Relaxed crystal structures

Sc2HfSi (P63/mmc), relaxed in r2SCAN:
{"group": "P6_3/mmc", "cell": {"a": 4.74, "c": 8.402}, "sites": [["Sc", "4f", "1/3", "2/3", 0.5788], ["Hf", "2b", 0, 0, 0.25], ["Si", "2c", "1/3", "2/3", 0.25]]}

Sc2HfSi (P42/n), relaxed in r2SCAN:
{"group": "P4_2/n", "origin": 2, "cell": {"a": 11.019, "c": 5.483}, "sites": [["Sc", "8g", 0.1648, 0.6352, 0.7169], ["Hf", "8g", 0.1159, 0.2853, 0.5252], ["Sc", "8g", 0.0802, 0.5366, 0.2318], ["Si", "8g", 0.0498, 0.2977, 0.0381]]}

Sc2HfSi (I-4), relaxed in r2SCAN:
{"group": "I-4", "cell": {"a": 11.023, "c": 5.453}, "sites": [["Hf", "8g", 0.0759, 0.1056, 0.2565], ["Sc", "8g", 0.3611, 0.0325, 0.9781], ["Sc", "8g", 0.173, 0.2149, 0.758], ["Si", "8g", 0.2947, 0.0448, 0.4774]]}

Zr3Si (I-4), no spin, relaxed in r2SCAN:
{"group": "I-4", "cell": {"a": 11.048, "c": 5.429}, "sites": [["Zr", "8g", 0.0806, 0.1094, 0.2392], ["Zr", "8g", 0.3632, 0.029, 0.9797], ["Zr", "8g", 0.181, 0.2168, 0.7512], ["Si", "8g", 0.2937, 0.041, 0.4699]]}

Zr3Si (P42/n), no spin, relaxed in r2SCAN:
{"group": "P4_2/n", "origin": 2, "cell": {"a": 11.025, "c": 5.444}, "sites": [["Zr", "8g", 0.1678, 0.6416, 0.7179], ["Zr", "8g", 0.1121, 0.2777, 0.5275], ["Zr", "8g", 0.0706, 0.5338, 0.2403], ["Si", "8g", 0.0448, 0.2923, 0.0374]]}

Sc2HfSi (C2/m), relaxed in r2SCAN:
{"group": "C2/m", "cell": {"a": 10.893, "b": 3.721, "c": 8.37, "beta": 90.9}, "sites": [["Hf", "4i", 0.14, 0, 0.0495], ["Sc", "4i", 0.1399, 0, 0.4427], ["Sc", "4i", 0.434, 0, 0.241], ["Si", "4i", 0.7426, 0, 0.2459]]}

Sc2HfSi (P-4), relaxed in r2SCAN:
{"group": "P-4", "cell": {"a": 11.009, "c": 5.476}, "sites": [["Hf", "4h", 0.9229, 0.3879, 0.4718], ["Sc", "4h", 0.5855, 0.1058, 0.0405], ["Hf", "4h", 0.8628, 0.0314, 0.2774], ["Sc", "4h", 0.6399, 0.4654, 0.2189], ["Sc", "4h", 0.8282, 0.2831, 0.9841], ["Sc", "4h", 0.6736, 0.2148, 0.5188], ["Si", "4h", 0.799, 0.0426, 0.7852], ["Si", "4h", 0.7054, 0.4543, 0.7104]]}

Sc2HfSi (I41), relaxed in r2SCAN:
{"group": "I4_1", "cell": {"a": 15.537, "c": 11.048}, "sites": [["Sc", "8b", 0.0503, 0.7292, 0], ["Sc", "8b", 0.0534, 0.4111, 0.3479], ["Sc", "8b", 0.0541, 0.9143, 0.8803], ["Sc", "8b", 0.052, 0.9119, 0.3829], ["Sc", "8b", 0.0521, 0.7279, 0.5024], ["Sc", "8b", 0.0631, 0.2269, 0.2291], ["Sc", "8b", 0.1498, 0.7357, 0.7601], ["Sc", "8b", 0.1513, 0.7356, 0.2603], ["Hf", "8b", 0.053, 0.4121, 0.8514], ["Hf", "8b", 0.058, 0.2285, 0.7322], ["Hf", "8b", 0.153, 0.2301, 0.4843], ["Hf", "8b", 0.1581, 0.2451, 0.9638], ["Si", "8b", 0.0772, 0.8774, 0.6379], ["Si", "8b", 0.0771, 0.8764, 0.1359], ["Si", "8b", 0.0801, 0.3738, 0.6011], ["Si", "8b", 0.0828, 0.3762, 0.0952]]}
